Relaxed surfaces of SiTiFeIr (F-43m)

Miller indices refer to the conventional cell with roughly a = 5.9 Å. A slab's termination, or an adsorbate's site, needn't be the most stable one. Unless it was free, the lattice is the bulk crystal's, which may come from another functional.

A (111) slab (8 Fe, 8 Ir, 8 Si and 8 Ti atoms), relaxed in r2SCAN with the first 12 atoms held:
32
Lattice="4.1726 0 0 0 7.2706 0 0 0 27.514" pbc="T T F"
Ir 0 2.503 11.621
Ir 2.086 6.138 11.621
Si 0 0.087 12.476
Si 2.086 3.722 12.476
Fe 2.086 1.306 13.33
Fe 0 4.941 13.33
Ti 0 2.525 14.184
Ti 2.086 6.16 14.184
Ir 0 0.108 15.038
Ir 2.086 3.744 15.038
Si 2.086 1.327 15.893
Si 0 4.963 15.893
Ti 0 0.057 7.435
Ti 2.086 3.692 7.435
Ir 2.086 1.271 8.289
Ir 0 4.906 8.289
Si 0 2.488 8.963
Si 2.086 6.123 8.963
Fe 0 0.061 9.873
Fe 2.086 3.697 9.873
Ti 2.086 1.283 10.787
Ti 0 4.919 10.787
Fe 0 2.536 16.727
Fe 2.086 6.171 16.727
Ti 0 0.13 17.576
Ti 2.086 3.766 17.576
Ir 2.086 1.355 18.543
Ir 0 4.991 18.543
Si 0 2.562 19.206
Si 2.086 6.197 19.206
Fe 0 0.135 19.964
Fe 2.086 3.77 19.964

A (110) slab (6 Fe, 6 Ir, 6 Si and 6 Ti atoms), relaxed in r2SCAN:
24
Lattice="4.1726 0 0 0 5.9541 0 0 0 25.1316" pbc="T T F"
Ti 0 2.971 7.272
Fe 2.086 1.36 7.379
Si 0 5.882 7.379
Ir 2.086 4.51 7.458
Ir 0 1.543 9.43
Si 2.086 3.014 9.403
Ti 2.086 0.023 9.452
Fe 0 4.458 9.461
Si 0 0.015 11.518
Fe 2.086 1.506 11.531
Ti 0 2.989 11.524
Ir 2.086 4.47 11.536
Ti 2.086 0.013 13.607
Ir 0 1.493 13.596
Si 2.086 2.993 13.614
Fe 0 4.483 13.601
Si 0 0.038 15.729
Fe 2.086 1.482 15.671
Ti 0 3 15.679
Ir 2.086 4.521 15.701
Ir 0 1.535 17.674
Si 2.086 2.906 17.752
Fe 0 4.339 17.751
Ti 2.086 5.948 17.859

A (211) slab (10 Fe, 10 Ir, 10 Si and 10 Ti atoms, net moment 0.1 μB), relaxed in r2SCAN with the first 16 atoms held:
40
Lattice="4.1726 0 0 0 10.2516 0 0 0 25.6056" pbc="T T F"
Si 2.086 0.031 10.985
Ir 2.086 2.594 10.985
Ti 2.086 5.157 10.985
Fe 2.086 7.719 10.985
Fe 0 0.895 12.197
Si 0 3.458 12.197
Ir 0 6.021 12.197
Ti 0 8.584 12.197
Ti 2.086 1.76 13.409
Fe 2.086 4.323 13.409
Si 2.086 6.886 13.409
Ir 2.086 9.448 13.409
Si 0 0.061 14.62
Ir 0 2.624 14.62
Ti 0 5.187 14.62
Fe 0 7.75 14.62
Ti 0 4.983 7.384
Fe 0 7.702 7.405
Si 0 10.173 7.442
Ir 0 2.45 7.554
Fe 2.086 0.873 8.433
Si 2.086 3.42 8.473
Ir 2.086 5.973 8.487
Ti 2.086 8.588 8.478
Fe 0 4.334 9.715
Ti 0 1.714 9.811
Si 0 6.85 9.777
Ir 0 9.403 9.843
Fe 2.086 0.907 15.728
Si 2.086 3.495 15.799
Ir 2.086 6.047 15.839
Ti 2.086 8.619 15.796
Ir 0 9.502 17.029
Ti 0 1.81 17.138
Fe 0 4.453 17.081
Si 0 6.953 17.143
Si 2.086 0.214 18.035
Ir 2.086 2.719 18.061
Fe 2.086 7.967 18.106
Ti 2.086 5.355 18.253

A (210) slab (20 Fe, 20 Ir, 20 Si and 20 Ti atoms, net moment 0.3 μB), relaxed in r2SCAN:
80
Lattice="5.901 0 0 0 13.2901 0 0 0 27.9185" pbc="T T F"
Fe 4.444 11.662 7.437
Ir 1.451 11.318 7.562
Ti 5.776 2.831 8.035
Si 0.016 9.378 8.046
Ti 2.967 9.372 7.986
Si 3.015 2.655 8.119
Fe 1.539 0.698 8.441
Ir 1.46 7.396 8.733
Fe 4.536 7.386 8.671
Ir 4.514 0.745 8.757
Ti 2.989 5.307 9.085
Si 0.024 5.399 9.324
Ti 0.012 11.979 9.398
Si 2.959 12.019 9.373
Ir 1.44 3.329 9.981
Fe 4.456 3.374 9.984
Ir 4.39 9.993 10.033
Fe 1.499 9.969 10.056
Ti 2.934 1.354 10.649
Si 2.92 7.955 10.608
Si 5.89 1.356 10.682
Ti 5.889 7.992 10.651
Fe 1.513 5.932 11.248
Ir 4.376 5.98 11.256
Ir 1.484 12.677 11.358
Fe 4.415 12.655 11.384
Si 2.932 4.015 11.982
Ti 5.894 4.031 11.977
Ti 2.938 10.658 11.995
Si 5.894 10.663 12.003
Ir 4.407 2.044 12.644
Ir 1.47 8.648 12.642
Fe 4.408 8.655 12.644
Fe 1.463 2.044 12.655
Si 2.948 0.062 13.321
Ti 5.888 0.064 13.318
Ti 2.938 6.673 13.267
Si 5.876 6.674 13.27
Ir 1.46 4.704 13.959
Fe 4.42 4.704 13.959
Fe 1.46 11.349 13.959
Ir 4.42 11.349 13.959
Si 5.876 2.733 14.648
Si 2.948 9.345 14.598
Ti 5.888 9.343 14.601
Ti 2.938 2.734 14.651
Ir 1.47 0.759 15.277
Fe 4.408 0.752 15.275
Fe 1.463 7.363 15.263
Ir 4.407 7.363 15.275
Si 2.932 5.392 15.936
Ti 5.894 5.376 15.942
Ti 2.938 12.04 15.923
Si 5.894 12.034 15.915
Fe 4.415 10.043 16.535
Ir 1.484 10.02 16.561
Ir 4.376 3.428 16.662
Fe 1.513 3.476 16.67
Si 5.89 8.051 17.237
Ti 5.889 1.415 17.268
Si 2.92 1.452 17.31
Ti 2.934 8.053 17.269
Fe 4.456 6.033 17.934
Ir 1.44 6.078 17.937
Fe 1.499 12.729 17.862
Ir 4.39 12.705 17.885
Ti 0.012 10.718 18.521
Si 2.959 10.678 18.546
Si 0.024 4.008 18.595
Ti 2.989 4.1 18.834
Ir 1.46 2.011 19.186
Fe 4.536 2.021 19.248
Ir 4.514 8.662 19.161
Fe 1.539 8.709 19.477
Si 3.015 6.752 19.8
Si 0.016 0.03 19.872
Ti 2.967 0.036 19.932
Ti 5.776 6.576 19.883
Ir 1.451 11.379 20.357
Fe 4.444 11.035 20.482

A (331) slab (18 Fe, 18 Ir, 18 Si and 18 Ti atoms), relaxed in r2SCAN with the first 28 atoms held:
72
Lattice="4.1726 0 0 0 18.3432 0 0 0 26.5511" pbc="T T F"
Fe 2.086 5.349 11.075
Fe 0 14.521 11.075
Ti 0 6.799 11.413
Ti 2.086 15.97 11.413
Ir 2.086 8.248 11.752
Ir 0 17.42 11.752
Si 2.086 0.526 12.09
Si 0 9.698 12.09
Fe 0 1.976 12.429
Fe 2.086 11.147 12.429
Ti 2.086 3.425 12.768
Ti 0 12.597 12.768
Ir 0 4.875 13.106
Ir 2.086 14.046 13.106
Si 2.086 6.324 13.445
Si 0 15.496 13.445
Fe 0 7.774 13.783
Fe 2.086 16.945 13.783
Ti 0 0.051 14.122
Ti 2.086 9.223 14.122
Ir 2.086 1.501 14.461
Ir 0 10.673 14.461
Si 0 2.95 14.799
Si 2.086 12.122 14.799
Fe 2.086 4.4 15.138
Fe 0 13.572 15.138
Ti 0 5.85 15.476
Ti 2.086 15.021 15.476
Ti 0 7.838 7.436
Ti 2.086 17.01 7.436
Ir 0 0.083 7.868
Ir 2.086 9.254 7.868
Si 2.086 1.47 8.04
Si 0 10.642 8.04
Fe 0 2.828 8.397
Fe 2.086 12 8.397
Ti 2.086 4.401 8.616
Ti 0 13.573 8.616
Ir 0 5.858 9.047
Ir 2.086 15.03 9.047
Si 2.086 7.23 9.287
Si 0 16.401 9.287
Fe 0 8.706 9.724
Fe 2.086 17.878 9.724
Ti 0 1.036 10.11
Ti 2.086 10.208 10.11
Ir 2.086 2.516 10.405
Ir 0 11.688 10.405
Si 0 3.945 10.722
Si 2.086 13.116 10.722
Ir 2.086 7.324 15.818
Ir 0 16.496 15.818
Si 0 8.738 16.175
Si 2.086 17.91 16.175
Fe 0 0.965 16.433
Fe 2.086 10.137 16.433
Ti 2.086 2.474 16.8
Ti 0 11.645 16.8
Ir 0 3.959 17.261
Ir 2.086 13.131 17.261
Si 2.086 5.381 17.467
Si 0 14.552 17.467
Fe 0 6.704 17.825
Fe 2.086 15.876 17.825
Ti 2.086 8.218 18.26
Ti 0 17.389 18.26
Ir 2.086 0.556 18.393
Ir 0 9.727 18.393
Si 0 1.838 18.727
Si 2.086 11.009 18.727
Fe 2.086 3.285 19.032
Fe 0 12.456 19.032

A (100) slab (8 Fe, 8 Ir, 8 Si and 8 Ti atoms, net moment 0.2 μB), relaxed in r2SCAN:
32
Lattice="5.901 0 0 0 5.901 0 0 0 26.6082" pbc="T T F"
Fe 4.426 1.475 7.499
Ir 4.426 4.426 7.575
Ti 2.869 0.061 8.746
Ti 0.082 2.89 8.746
Si 3.005 2.966 8.906
Si 5.846 5.886 8.906
Fe 1.475 1.475 10.322
Ir 4.426 1.475 10.34
Ir 1.475 4.426 10.315
Fe 4.426 4.426 10.378
Si 0.004 2.953 11.817
Ti 2.955 2.96 11.82
Si 2.946 5.898 11.817
Ti 5.897 5.892 11.82
Ir 1.475 1.475 13.282
Fe 4.426 1.475 13.311
Fe 1.475 4.426 13.297
Ir 4.426 4.426 13.326
Ti 2.946 0.009 14.788
Si 5.897 0.003 14.792
Ti 0.004 2.941 14.788
Si 2.955 2.948 14.792
Fe 1.475 1.475 16.23
Ir 4.426 1.475 16.294
Ir 1.475 4.426 16.268
Fe 4.426 4.426 16.286
Si 2.896 0.015 17.702
Si 0.055 2.935 17.702
Ti 3.032 3.011 17.862
Ti 5.819 5.84 17.862
Ir 1.475 1.475 19.034
Fe 1.475 4.426 19.11

A (311) slab (14 Fe, 14 Ir, 14 Si and 14 Ti atoms, net moment 1.5 μB), relaxed in r2SCAN with the first 22 atoms held:
56
Lattice="7.2706 0 0 -2.4813 8.0073 0 0 0 27.1646" pbc="T T F"
Fe 3.657 1.074 11.356
Fe 2.416 5.078 11.356
Si 1.241 0.345 11.802
Si 0 4.349 11.802
Ir 4.854 3.62 12.247
Ir 3.614 7.623 12.247
Ti 2.438 2.891 12.692
Ti 1.197 6.894 12.692
Fe 0.022 2.161 13.137
Fe -1.219 6.165 13.137
Si 4.876 1.432 13.582
Si 3.635 5.436 13.582
Ir 2.46 0.703 14.027
Ir 1.219 4.707 14.027
Ti -1.197 3.978 14.473
Ti -2.438 7.981 14.473
Fe 3.657 3.249 14.918
Fe 2.416 7.252 14.918
Si 1.241 2.52 15.363
Si 0 6.523 15.363
Ir 6.095 1.79 15.808
Ir 4.854 5.794 15.808
Ti 5.3 3.764 7.5
Fe 1.705 7.064 7.83
Fe 2.563 2.941 7.856
Si 0.055 2.193 8.31
Si -1.206 6.191 8.306
Ir 4.831 1.541 8.695
Ir 3.652 5.332 8.689
Ti 1.125 4.733 8.985
Ti 2.403 0.668 9.056
Fe 4.677 7.95 9.312
Fe -1.197 4.003 9.646
Si 3.641 3.261 10.015
Si 2.393 7.246 10.074
Ir 1.237 2.539 10.498
Ir -0.018 6.532 10.515
Ti 6.068 1.784 10.889
Ti 4.809 5.819 10.893
Ti 3.683 1.053 16.266
Ti 2.433 5.075 16.265
Fe 1.254 0.35 16.626
Fe 0.016 4.319 16.63
Si 4.84 3.599 17.09
Si 3.587 7.595 17.121
Ir 2.424 2.864 17.551
Ir 1.15 6.869 17.572
Ti -0.001 2.125 18.121
Ti -1.246 6.14 18.14
Fe 3.37 5.456 18.648
Fe 4.734 1.238 18.684
Si 2.33 0.624 18.839
Si 1.023 4.659 18.824
Ir 5.86 3.871 19.172
Ir 4.761 7.943 19.185
Ti 3.432 3.198 19.754
